Relaxed crystal structures

Ti4ON (Fdd2), relaxed in r2SCAN:
{"group": "Fdd2", "cell": {"a": 9.571, "b": 10.231, "c": 5.964}, "sites": [["Ti", "16b", 0.1183, 0.0866, 0], ["Ti", "16b", 0.1189, 0.0868, 0.4951], ["O", "8a", 0, 0, 0.748], ["N", "8a", 0, 0, 0.2465]]}

Ti3ON (Pm), relaxed in r2SCAN:
{"group": "Pm", "cell": {"a": 4.867, "b": 2.914, "c": 4.622, "beta": 116.58}, "sites": [["Ti", "1a", 0, 0, 0], ["Ti", "1b", 0.2942, 0.5, 0.6478], ["Ti", "1b", 0.6473, 0.5, 0.337], ["O", "1a", 0.412, 0, -0.0032], ["N", "1a", -0.0335, 0, 0.4499]]}
